Relaxed structures from a DFT study of a regular Si-Si bond near the interface of SiO2 on Si0.75Ge0.25(001) strained to Si

They can include metastable forms and reference structures, such as a clean host or a free molecule. Learned potentials proposed many of the starting structures, and made any amorphous part.

A periodic cell (Ge20H6O69Si113, charge +2), relaxed in r2SCAN:
208
Lattice="10.8886 0 0 0 10.8886 0 0.5327 0.1803 30.2467" pbc="T T T"
O 2.818 8.204 0.144
O 8.329 2.713 0.248
Si 4.417 4.127 0.632
Si 1.659 7.112 0.584
Si 3.945 9.325 0.603
Si 1.279 1.294 0.703
Si 7.454 7.379 0.749
Si 9.144 9.107 0.737
Si 7.255 1.568 0.758
Si 9.44 3.784 0.834
Si 2.814 5.422 1.833
Si 2.829 0.044 1.948
Si 5.58 8.205 1.927
Si 5.686 2.772 2.049
Si 8.316 5.527 1.962
Si 0.097 8.209 1.959
Si 8.294 10.851 2.091
Si 0.045 2.614 2.176
Si 4.201 6.778 3.247
Si 4.212 1.405 3.308
Si 1.5 4.078 3.304
Si 1.473 9.561 3.329
Si 6.998 4.152 3.394
Si 9.697 6.809 3.363
Si 6.848 9.551 3.393
Si 9.613 1.28 3.514
Si 2.866 8.172 4.64
Si 2.868 2.758 4.69
Ge 0.132 5.41 4.744
Ge 5.522 5.443 4.735
Si 8.29 8.186 4.695
Si 8.307 2.755 4.773
Ge 0.123 10.82 4.833
Ge 5.499 10.907 4.77
Ge 1.518 1.399 6.142
Si 4.173 4.069 6.143
Ge 1.524 6.832 6.111
Ge 6.934 6.838 6.128
Si 4.149 9.497 6.126
Ge 6.919 1.403 6.157
Si 9.656 4.063 6.169
Si 9.602 9.475 6.174
Si 5.527 2.739 7.53
Si 11.007 2.728 7.547
Si 2.846 5.437 7.522
Si 8.288 5.429 7.506
Si 10.987 8.144 7.513
Si 5.534 8.187 7.514
Si 2.836 10.866 7.518
Si 8.277 10.877 7.527
Si 4.182 1.356 8.869
Si 9.623 1.366 8.888
Si 1.49 4.075 8.898
Si 6.921 4.074 8.866
Si 4.186 6.814 8.881
Si 9.626 6.795 8.872
Si 1.464 9.503 8.864
Si 6.911 9.52 8.885
Si 2.872 2.727 10.247
Si 8.263 2.732 10.248
Si 2.826 8.173 10.244
Si 8.279 8.157 10.232
Ge 5.556 5.431 10.264
Ge 10.961 5.415 10.276
Ge 10.966 10.84 10.262
Ge 5.521 10.873 10.276
Ge 1.507 1.353 11.631
Ge 6.907 1.386 11.69
Si 4.207 4.056 11.665
Si 9.56 4.077 11.667
Ge 1.468 6.82 11.676
Ge 6.941 6.817 11.693
Si 4.165 9.486 11.662
Si 9.583 9.481 11.654
Si 10.95 2.702 12.935
Si 2.879 5.425 13.012
Si 5.532 8.171 13.049
Si 2.834 10.839 13.048
Si 8.228 10.813 13.029
Si 5.556 2.772 13.113
Si 8.264 5.428 13.125
Si 10.916 8.15 13.052
Si 9.624 1.316 14.283
Si 1.425 4.074 14.261
Si 4.268 1.282 14.416
Si 4.198 6.798 14.403
Si 1.44 9.463 14.383
Si 6.874 9.495 14.446
Si 9.599 6.817 14.493
Si 6.935 4.082 14.551
Si 2.541 2.41 15.465
Si 10.999 10.898 15.647
Si 2.804 8.127 15.738
Si 8.402 2.656 15.761
Ge 11.069 5.438 15.781
Ge 5.498 5.473 15.925
Si 8.241 8.2 15.859
Ge 5.575 10.877 15.93
O 1.293 1.32 16.212
Si 10.059 3.745 17.068
Si 3.922 9.61 17.12
Si 7.266 1.182 17.166
O 2.643 2.987 17.163
Si 1.728 6.596 17.151
Si 9.425 9.819 17.165
Si 3.852 4.376 17.4
Ge 6.787 7.101 17.502
Si 0.962 2.329 17.561
H 2.946 10.56 17.733
O 8.361 10.956 17.677
O 2.8 5.525 17.818
O 6.703 2.021 18.439
H 9.667 4.086 18.445
O 0.986 7.274 18.411
O 9.963 9.068 18.505
O 4.812 3.857 18.569
Si 5.274 8.569 18.658
O 0.678 1.342 18.782
O 7.435 4.488 19.091
Si 6.254 3.378 19.192
O 9.481 6.491 19.152
Si 10.551 7.719 19.215
Si 7.917 6.036 19.396
O 5.912 9.866 19.441
O 4.711 7.546 19.806
Si 11.081 1.256 20.378
O 9.472 1.2 20.634
O 5.933 3.068 20.716
O 11.013 8.13 20.699
O 0.806 10.748 20.922
O 0.771 2.627 20.953
O 7.724 6.28 20.986
Si 5.699 10.426 20.963
O 4.682 0.786 21.076
O 3.333 2.998 21.274
Si 4.586 7.69 21.434
O 7.136 10.952 21.434
Si 4.764 2.331 21.566
Si 10.99 9.456 21.641
O 1.657 5.002 21.65
Si 8.671 0.338 21.792
O 3.057 7.334 21.803
O 5.052 9.202 21.81
Si 1.87 3.393 21.864
O 9.429 9.803 21.888
O 5.527 6.651 22.214
Si 7.022 6.097 22.454
Si 2.361 6.109 22.61
O 7.005 4.543 22.914
O 0.848 9.175 23.026
O 5.234 2.516 23.095
O 8.728 1.097 23.203
O 1.605 2.856 23.351
O 3.504 5.268 23.383
O 7.725 6.986 23.599
O 1.344 6.699 23.7
Si 6.233 3.511 23.913
H 2.015 3.271 24.12
Si 0.683 8.082 24.216
O 10.025 7.789 24.468
Si 8.136 1.229 24.708
O 7.24 2.579 24.753
O 5.368 4.399 24.946
Si 3.942 5.148 24.93
Si 8.603 7.236 24.944
O 7.258 10.793 25.085
O 1.371 8.631 25.544
O 2.767 4.227 25.568
O 4.054 6.613 25.578
O 9.392 1.429 25.7
O 8.747 5.822 25.731
O 7.974 8.373 25.915
O 5.463 8.86 25.934
Si 6.914 9.582 26.128
H 2.822 10.634 26.08
O 0.777 2.71 26.391
Si 4.569 7.706 26.664
Si 2.161 9.472 26.682
Si 10.174 2.242 26.855
Si 2.047 3.582 26.868
O 9.352 3.606 27.187
Si 8.975 5.187 27.208
O 3.281 8.453 27.302
O 3.124 2.624 27.589
O 6.95 10.237 27.614
O 5.271 4.191 27.662
O 1.646 4.798 27.84
O 5.427 6.873 27.769
O 1.108 9.982 27.801
O 10.187 6.028 27.911
O 5.39 1.479 27.971
O 7.607 5.365 28.044
O 10.345 1.202 28.092
Si 4.575 2.843 28.258
Si 6.029 5.473 28.331
Si 6.169 0.256 28.704
Si 0.58 5.551 28.787
Si 11.017 10.788 28.801
O 9.91 9.761 29.409
O 1.367 6.767 29.506
O 5.121 10.201 29.511
H 7.711 7.323 29.56
O 7.231 0.94 29.705
O 4.428 3.131 29.848
O 10.915 4.483 29.859
O 5.778 5.387 29.941
H 2.339 2.426 29.97
O 0.936 0.368 30.118

A periodic cell (Ge20H6O69Si113), relaxed in r2SCAN:
208
Lattice="10.8886 0 0 0 10.8886 0 0.5327 0.1803 30.2467" pbc="T T T"
O 2.837 8.225 0.14
O 8.351 2.738 0.236
Si 4.431 4.129 0.627
Si 1.677 7.13 0.577
Si 3.956 9.344 0.628
Si 1.313 1.299 0.693
Si 7.281 1.587 0.747
Si 9.463 3.809 0.828
Si 7.483 7.404 0.755
Si 9.175 9.124 0.751
Si 2.841 5.444 1.821
Si 5.612 8.235 1.931
Si 2.859 0.073 1.964
Si 5.722 2.797 2.041
Si 8.354 5.555 1.964
Si 0.134 8.234 1.962
Si 8.33 10.883 2.084
Si 0.082 2.638 2.156
Si 4.235 6.805 3.239
Si 4.257 1.439 3.31
Si 1.539 4.106 3.296
Si 1.508 9.589 3.336
Si 7.037 4.18 3.387
Si 9.739 6.838 3.365
Si 6.89 9.586 3.392
Si 9.654 1.313 3.506
Si 2.917 8.211 4.639
Si 2.93 2.811 4.687
Ge 0.189 5.451 4.742
Ge 5.574 5.485 4.723
Si 8.344 8.23 4.693
Ge 5.556 0.065 4.772
Si 8.36 2.797 4.767
Ge 0.173 10.867 4.832
Ge 1.582 1.453 6.122
Si 4.244 4.123 6.148
Ge 1.583 6.876 6.114
Ge 6.989 6.879 6.115
Si 4.206 9.544 6.12
Ge 6.982 1.45 6.16
Si 9.716 4.104 6.16
Si 9.659 9.521 6.175
Si 2.909 0.048 7.502
Si 8.351 0.047 7.531
Si 0.2 2.785 7.531
Si 5.612 2.803 7.537
Si 2.926 5.502 7.526
Si 8.357 5.484 7.491
Si 0.171 8.204 7.516
Si 5.604 8.241 7.5
Si 1.537 9.591 8.85
Si 4.257 1.424 8.862
Si 9.723 1.423 8.877
Si 1.576 4.13 8.885
Si 7.025 4.133 8.877
Si 9.696 6.845 8.859
Si 4.259 6.898 8.887
Si 6.981 9.571 8.873
Ge 5.637 5.497 10.243
Ge 11.06 5.481 10.25
Si 8.362 8.22 10.22
Si 2.918 8.308 10.238
Si 2.947 2.785 10.25
Si 8.42 2.81 10.252
Ge 5.606 10.943 10.255
Ge 11.057 10.916 10.278
Ge 7.049 1.431 11.622
Si 4.289 4.131 11.641
Ge 1.531 6.949 11.609
Ge 1.6 1.415 11.668
Si 9.757 4.122 11.702
Ge 7.024 6.879 11.669
Si 9.67 9.539 11.651
Si 4.232 9.635 11.696
Si 2.937 5.576 12.91
Si 5.698 2.803 13.001
Si 5.613 8.273 12.996
Si 8.343 10.887 13.023
Si 0.264 2.776 13.064
Si 8.407 5.497 13.053
Si 11.012 8.235 13.063
Si 2.924 0.094 13.159
Si 9.749 1.344 14.321
Si 1.69 4.22 14.314
Si 4.267 6.908 14.313
Si 4.36 1.537 14.446
Si 7.075 4.125 14.39
Si 1.51 9.531 14.447
Si 6.943 9.563 14.411
Si 9.671 6.877 14.475
Si 3.599 3.494 15.53
Si 8.425 2.692 15.698
Ge 5.461 5.35 15.658
Ge 11.114 5.448 15.733
Si 2.861 8.117 15.768
Si 8.215 8.181 15.841
Si 11.05 10.91 15.779
Ge 5.601 10.952 15.845
O 1.187 1.11 16.532
Si 10.089 3.72 16.981
Si 7.266 1.209 17.104
Si 3.992 9.665 17.086
Si 9.386 9.798 17.149
Si 1.728 6.549 17.171
Ge 6.702 6.989 17.403
O 8.32 10.955 17.638
Si 0.794 2.174 17.71
Si 3.26 3.885 17.745
H 3.029 10.598 17.733
O 2.723 5.431 17.85
H 9.569 4.221 18.264
O 6.633 2.019 18.371
O 2.133 2.863 18.363
O 0.934 7.271 18.393
O 4.695 3.848 18.513
O 9.861 9.025 18.517
Si 5.279 8.528 18.619
O 10.941 1.254 18.826
Si 6.11 3.344 19.133
O 7.305 4.447 19.13
O 9.405 6.438 19.121
Si 10.472 7.669 19.176
Si 7.833 5.991 19.339
O 5.951 9.735 19.54
O 4.605 7.5 19.723
Si 10.76 1.166 20.422
O 5.77 2.978 20.654
O 10.898 8.035 20.693
O 9.177 1.085 20.791
O 7.654 6.278 20.946
O 0.567 10.679 20.943
O 0.549 2.48 21.041
Si 5.573 10.294 21.025
O 4.581 0.679 21.065
O 3.174 2.847 21.32
Si 4.439 7.578 21.34
Si 4.642 2.231 21.532
Si 10.837 9.35 21.636
O 1.502 4.847 21.682
O 2.919 7.162 21.69
O 6.935 10.769 21.733
O 4.811 9.09 21.804
Si 8.496 0.158 21.94
Si 1.698 3.23 21.88
O 9.27 9.626 21.961
O 5.413 6.567 22.132
Si 6.92 6.047 22.379
Si 2.242 5.982 22.565
O 6.922 4.486 22.836
O 0.761 9.087 23.002
O 5.162 2.443 23.055
O 8.71 0.917 23.34
O 3.42 5.196 23.348
O 1.478 2.747 23.403
O 7.574 6.91 23.59
O 1.271 6.613 23.686
Si 6.163 3.455 23.84
H 1.95 3.182 24.12
Si 0.586 7.992 24.176
O 9.919 7.702 24.389
O 7.188 2.558 24.706
Si 8.066 1.201 24.782
O 5.312 4.347 24.89
Si 3.894 5.106 24.879
Si 8.497 7.183 24.895
O 7.15 10.805 25.192
O 4.033 6.574 25.528
O 1.225 8.532 25.543
O 2.732 4.202 25.563
O 8.69 5.794 25.723
O 9.3 1.442 25.799
O 7.9 8.338 25.875
H 2.747 10.516 25.946
O 5.393 8.847 25.967
Si 6.852 9.542 26.167
O 0.747 2.708 26.436
Si 4.501 7.661 26.638
Si 2.072 9.399 26.615
Si 10.14 2.255 26.907
Si 2.034 3.577 26.877
O 9.334 3.629 27.237
Si 8.962 5.21 27.21
O 3.185 8.381 27.253
O 3.129 2.629 27.591
O 5.306 4.167 27.646
O 1.078 9.999 27.745
O 6.932 10.158 27.672
O 1.655 4.812 27.837
O 5.362 6.844 27.752
O 10.195 6.053 27.879
O 5.402 1.464 27.953
O 10.339 1.222 28.145
O 7.603 5.419 28.055
Si 4.591 2.833 28.247
Si 6.018 5.473 28.32
Si 6.175 0.251 28.716
Si 0.584 5.579 28.77
Si 11.035 10.793 28.801
O 9.938 9.764 29.416
O 1.374 6.792 29.493
O 5.108 10.24 29.537
H 7.739 7.352 29.565
O 7.249 0.96 29.689
O 4.457 3.127 29.837
O 10.915 4.513 29.837
O 5.774 5.395 29.927
H 2.364 2.428 29.952
O 1.004 0.353 30.092

A periodic cell (Ge20H6O69Si113, charge +1, net moment 1 μB), relaxed in r2SCAN:
208
Lattice="10.8886 0 0 0 10.8886 0 0.5327 0.1803 30.2467" pbc="T T T"
O 2.838 8.225 0.14
O 8.358 2.735 0.237
Si 4.434 4.128 0.608
Si 1.677 7.129 0.559
Si 3.96 9.345 0.612
Si 1.312 1.294 0.673
Si 7.284 1.584 0.731
Si 7.482 7.398 0.739
Si 9.173 9.122 0.73
Si 9.471 3.809 0.815
Si 2.846 5.444 1.816
Si 5.615 8.232 1.923
Si 2.861 0.073 1.955
Si 5.723 2.795 2.033
Si 8.354 5.553 1.957
Si 0.132 8.235 1.954
Si 0.094 2.639 2.147
Si 8.335 10.879 2.078
Si 4.237 6.805 3.226
Si 4.259 1.437 3.297
Si 1.544 4.106 3.286
Si 1.51 9.589 3.32
Si 7.037 4.177 3.372
Si 9.741 6.838 3.353
Si 6.893 9.583 3.38
Si 9.659 1.316 3.488
Si 2.918 8.21 4.639
Si 2.932 2.809 4.685
Ge 0.193 5.451 4.737
Ge 5.578 5.488 4.72
Si 8.346 8.228 4.693
Ge 5.56 0.065 4.767
Si 8.361 2.796 4.765
Ge 0.176 10.867 4.827
Ge 1.584 1.449 6.114
Si 4.249 4.123 6.136
Ge 1.585 6.873 6.107
Ge 6.991 6.877 6.111
Si 4.212 9.544 6.111
Ge 6.985 1.446 6.151
Si 9.72 4.104 6.151
Si 9.663 9.521 6.166
Si 2.914 0.046 7.506
Si 8.354 0.045 7.534
Si 0.203 2.784 7.533
Si 5.616 2.803 7.539
Si 2.93 5.5 7.529
Si 8.363 5.482 7.496
Si 0.176 8.204 7.52
Si 5.606 8.241 7.505
Si 1.542 9.589 8.848
Si 4.261 1.424 8.858
Si 9.727 1.422 8.874
Si 1.581 4.127 8.882
Si 7.03 4.131 8.875
Si 9.699 6.845 8.857
Si 4.261 6.896 8.885
Si 6.984 9.569 8.871
Ge 5.642 5.497 10.25
Si 8.364 8.218 10.229
Si 2.92 8.306 10.248
Si 2.95 2.784 10.258
Si 8.423 2.807 10.26
Ge 11.066 5.483 10.256
Ge 5.612 10.944 10.261
Ge 11.063 10.916 10.285
Ge 7.054 1.429 11.627
Si 4.295 4.13 11.644
Ge 1.535 6.948 11.615
Ge 1.605 1.413 11.672
Si 9.762 4.121 11.703
Ge 7.028 6.878 11.674
Si 9.675 9.538 11.653
Si 4.236 9.635 11.697
Si 2.943 5.574 12.921
Si 5.704 2.803 13.01
Si 5.617 8.274 13.006
Si 8.348 10.885 13.032
Si 0.269 2.776 13.074
Si 8.413 5.496 13.062
Si 11.016 8.234 13.074
Si 2.929 0.094 13.17
Si 9.753 1.345 14.327
Si 1.694 4.219 14.322
Si 4.271 6.908 14.32
Si 7.08 4.126 14.398
Si 6.948 9.563 14.418
Si 4.364 1.538 14.452
Si 9.675 6.876 14.484
Si 1.515 9.531 14.453
Si 3.607 3.496 15.539
Si 8.431 2.693 15.708
Ge 5.47 5.357 15.672
Ge 11.119 5.447 15.744
Si 2.866 8.118 15.777
Si 11.056 10.911 15.789
Si 8.218 8.179 15.851
Ge 5.606 10.953 15.852
O 1.194 1.115 16.528
Si 10.096 3.719 16.991
Si 7.271 1.209 17.114
Si 3.996 9.667 17.091
Si 1.733 6.549 17.182
Si 9.392 9.798 17.16
Ge 6.708 6.99 17.414
O 8.324 10.955 17.639
Si 0.802 2.17 17.718
H 3.03 10.604 17.728
Si 3.268 3.885 17.758
O 2.73 5.431 17.852
H 9.575 4.22 18.272
O 6.636 2.019 18.375
O 2.142 2.86 18.366
O 0.939 7.273 18.398
O 4.706 3.851 18.513
O 9.868 9.024 18.522
Si 5.281 8.532 18.629
O 10.947 1.244 18.823
Si 6.118 3.345 19.142
O 7.315 4.445 19.126
O 9.411 6.437 19.118
Si 10.478 7.668 19.187
Si 7.842 5.986 19.346
O 5.953 9.74 19.54
O 4.606 7.501 19.722
Si 10.766 1.162 20.423
O 5.776 2.981 20.66
O 10.902 8.034 20.701
O 9.182 1.081 20.787
O 7.658 6.278 20.946
O 0.574 10.676 20.944
O 0.555 2.481 21.031
Si 5.576 10.298 21.03
O 4.586 0.683 21.066
O 3.179 2.852 21.315
Si 4.439 7.58 21.342
Si 4.644 2.234 21.536
Si 10.843 9.35 21.644
O 1.503 4.848 21.678
O 2.919 7.162 21.687
O 6.94 10.768 21.734
O 4.812 9.092 21.802
Si 8.502 0.159 21.941
Si 1.701 3.232 21.876
O 9.276 9.627 21.967
O 5.416 6.569 22.129
Si 6.922 6.048 22.38
Si 2.245 5.981 22.563
O 6.926 4.488 22.834
O 0.768 9.087 23.007
O 5.163 2.447 23.059
O 8.716 0.924 23.337
O 3.426 5.195 23.342
O 1.478 2.744 23.396
O 7.577 6.914 23.587
O 1.281 6.611 23.69
Si 6.167 3.458 23.841
H 1.963 3.172 24.11
Si 0.592 7.988 24.178
O 9.925 7.696 24.39
O 7.192 2.561 24.708
Si 8.068 1.204 24.777
O 5.319 4.354 24.891
Si 3.899 5.107 24.872
Si 8.501 7.182 24.89
O 7.152 10.806 25.186
O 4.03 6.574 25.527
O 1.225 8.528 25.549
O 2.741 4.198 25.557
O 8.687 5.791 25.719
O 9.299 1.437 25.801
O 7.905 8.335 25.873
H 2.749 10.519 25.939
O 5.396 8.847 25.959
Si 6.857 9.54 26.155
O 0.749 2.706 26.428
Si 4.503 7.663 26.63
Si 2.079 9.4 26.61
Si 10.143 2.255 26.9
Si 2.037 3.574 26.864
O 9.341 3.629 27.24
Si 8.962 5.208 27.202
O 3.194 8.387 27.254
O 3.127 2.626 27.588
O 5.305 4.168 27.643
O 5.366 6.848 27.748
O 1.091 10.001 27.75
O 6.935 10.154 27.665
O 1.657 4.809 27.828
O 5.406 1.466 27.948
O 10.193 6.055 27.876
O 10.346 1.227 28.147
O 7.607 5.415 28.057
Si 4.59 2.832 28.235
Si 6.021 5.475 28.308
Si 6.179 0.25 28.7
Si 0.587 5.579 28.752
Si 11.036 10.792 28.79
O 9.935 9.761 29.402
O 1.377 6.792 29.483
O 5.112 10.244 29.53
H 7.736 7.344 29.552
O 7.252 0.955 29.683
O 4.454 3.124 29.831
O 10.924 4.519 29.834
H 2.36 2.414 29.923
O 5.775 5.397 29.92
O 0.988 0.341 30.104

A periodic cell (Ge20H6O69Si113, charge +2), relaxed in r2SCAN:
208
Lattice="10.8886 0 0 0 10.8886 0 0.5327 0.1803 30.2467" pbc="T T T"
O 2.844 8.23 0.143
O 8.369 2.736 0.241
Si 1.681 7.133 0.545
Si 4.44 4.13 0.592
Si 3.968 9.35 0.6
Si 1.314 1.29 0.656
Si 7.292 1.585 0.719
Si 7.483 7.395 0.728
Si 9.174 9.122 0.716
Si 9.482 3.813 0.806
Si 2.855 5.448 1.814
Si 2.867 0.078 1.949
Si 5.622 8.234 1.919
Si 5.727 2.797 2.027
Si 8.358 5.556 1.956
Si 0.134 8.24 1.95
Si 0.11 2.643 2.141
Si 8.345 10.879 2.077
Si 4.243 6.809 3.217
Si 4.266 1.439 3.288
Si 1.553 4.111 3.278
Si 9.747 6.841 3.346
Si 1.517 9.592 3.308
Si 7.042 4.179 3.362
Si 6.901 9.585 3.373
Si 9.669 1.323 3.475
Si 2.925 8.214 4.642
Si 2.94 2.811 4.687
Ge 0.202 5.456 4.736
Ge 5.586 5.495 4.719
Si 8.353 8.23 4.696
Ge 5.568 0.069 4.765
Si 8.368 2.8 4.766
Ge 0.184 10.87 4.824
Ge 6.992 1.447 6.147
Ge 1.59 1.45 6.108
Si 4.258 4.128 6.13
Si 9.73 4.11 6.145
Ge 1.592 6.875 6.104
Ge 6.999 6.879 6.109
Si 4.222 9.549 6.106
Si 9.673 9.526 6.161
Si 2.923 0.049 7.511
Si 8.363 0.048 7.54
Si 0.211 2.788 7.537
Si 5.626 2.809 7.543
Si 2.94 5.503 7.535
Si 8.373 5.485 7.501
Si 0.186 8.209 7.525
Si 5.613 8.245 7.51
Si 1.553 9.593 8.848
Si 4.269 1.429 8.856
Si 9.736 1.426 8.873
Si 1.591 4.13 8.88
Si 7.04 4.134 8.875
Si 4.27 6.901 8.886
Si 9.708 6.851 8.858
Si 6.994 9.572 8.871
Si 8.372 8.221 10.24
Ge 5.621 0.061 10.269
Si 2.96 2.787 10.268
Si 8.432 2.809 10.271
Ge 0.189 5.487 10.264
Ge 5.653 5.502 10.259
Si 2.928 8.309 10.261
Ge 0.186 10.922 10.295
Ge 7.063 1.432 11.633
Si 4.305 4.134 11.648
Ge 1.543 6.95 11.622
Ge 1.615 1.417 11.677
Si 9.773 4.124 11.706
Ge 7.037 6.881 11.681
Si 9.687 9.542 11.656
Si 4.245 9.642 11.701
Si 2.953 5.574 12.935
Si 5.715 2.807 13.023
Si 5.626 8.279 13.02
Si 8.358 10.887 13.044
Si 0.279 2.779 13.09
Si 8.425 5.498 13.075
Si 11.024 8.236 13.087
Si 2.939 0.099 13.184
Si 9.76 1.349 14.335
Si 1.702 4.222 14.335
Si 4.279 6.912 14.329
Si 7.09 4.13 14.407
Si 6.958 9.568 14.429
Si 4.373 1.544 14.461
Si 9.684 6.878 14.495
Si 1.525 9.535 14.46
Si 3.618 3.504 15.554
Si 8.439 2.696 15.724
Ge 5.484 5.366 15.69
Ge 11.126 5.448 15.761
Si 2.872 8.119 15.791
Si 11.064 10.913 15.802
Si 8.224 8.18 15.866
Ge 5.613 10.956 15.864
O 1.203 1.122 16.526
Si 10.105 3.718 17.007
Si 7.278 1.211 17.13
Si 4.004 9.671 17.098
Si 1.741 6.552 17.201
Si 9.401 9.799 17.176
Ge 6.72 6.992 17.43
O 8.331 10.955 17.645
Si 0.814 2.166 17.73
H 3.038 10.609 17.732
Si 3.278 3.887 17.775
O 2.738 5.432 17.862
H 9.584 4.219 18.288
O 6.642 2.02 18.385
O 2.153 2.857 18.372
O 0.947 7.278 18.41
O 4.72 3.855 18.517
O 9.875 9.023 18.532
Si 5.287 8.535 18.641
O 10.959 1.23 18.823
O 7.327 4.444 19.129
O 9.42 6.437 19.122
Si 6.128 3.346 19.157
Si 10.485 7.669 19.205
Si 7.855 5.982 19.361
O 5.954 9.748 19.541
O 4.609 7.503 19.724
Si 10.775 1.159 20.427
O 5.782 2.985 20.671
O 10.906 8.036 20.716
O 9.191 1.078 20.783
O 0.564 2.485 21.017
O 7.666 6.278 20.955
Si 5.582 10.302 21.038
O 0.585 10.676 20.952
O 4.592 0.686 21.072
O 3.185 2.856 21.315
Si 4.443 7.581 21.348
Si 4.647 2.236 21.546
O 1.508 4.851 21.672
O 2.922 7.166 21.688
Si 10.853 9.355 21.66
O 6.95 10.77 21.733
O 4.822 9.091 21.804
Si 8.51 0.164 21.944
Si 1.704 3.235 21.871
O 9.287 9.634 21.982
O 5.42 6.565 22.126
Si 6.925 6.047 22.388
Si 2.248 5.982 22.561
O 6.932 4.488 22.841
O 0.781 9.09 23.02
O 5.166 2.449 23.068
O 8.717 0.942 23.334
O 3.432 5.195 23.337
O 1.476 2.744 23.389
O 7.575 6.919 23.592
O 1.287 6.609 23.693
Si 6.172 3.46 23.849
H 1.966 3.166 24.103
Si 0.598 7.984 24.183
O 9.93 7.693 24.387
O 7.193 2.564 24.722
Si 8.072 1.208 24.777
O 5.324 4.361 24.896
Si 3.903 5.112 24.867
Si 8.507 7.183 24.889
O 7.161 10.806 25.181
O 4.03 6.578 25.525
O 2.744 4.202 25.553
O 1.225 8.516 25.562
O 8.69 5.789 25.717
O 9.301 1.435 25.806
O 7.915 8.335 25.878
H 2.744 10.518 25.931
O 5.405 8.849 25.953
Si 6.866 9.539 26.147
O 0.753 2.706 26.425
Si 4.51 7.667 26.623
Si 2.085 9.398 26.608
Si 10.148 2.256 26.897
Si 2.042 3.575 26.856
O 9.349 3.63 27.246
Si 8.967 5.208 27.197
O 3.205 8.394 27.257
O 3.132 2.626 27.583
O 5.312 4.17 27.643
O 5.373 6.852 27.745
O 6.944 10.154 27.661
O 1.665 4.806 27.829
O 1.104 10 27.758
O 5.414 1.471 27.946
O 10.197 6.058 27.875
O 7.615 5.417 28.06
O 10.355 1.232 28.15
Si 4.594 2.835 28.225
Si 6.028 5.48 28.298
Si 6.188 0.252 28.687
Si 0.594 5.583 28.74
Si 11.04 10.793 28.782
O 9.934 9.76 29.393
O 1.385 6.797 29.475
H 7.735 7.339 29.543
O 5.122 10.249 29.527
O 7.26 0.953 29.679
O 4.453 3.125 29.827
O 10.935 4.532 29.838
H 2.359 2.401 29.897
O 5.782 5.402 29.916
O 0.976 0.332 30.116
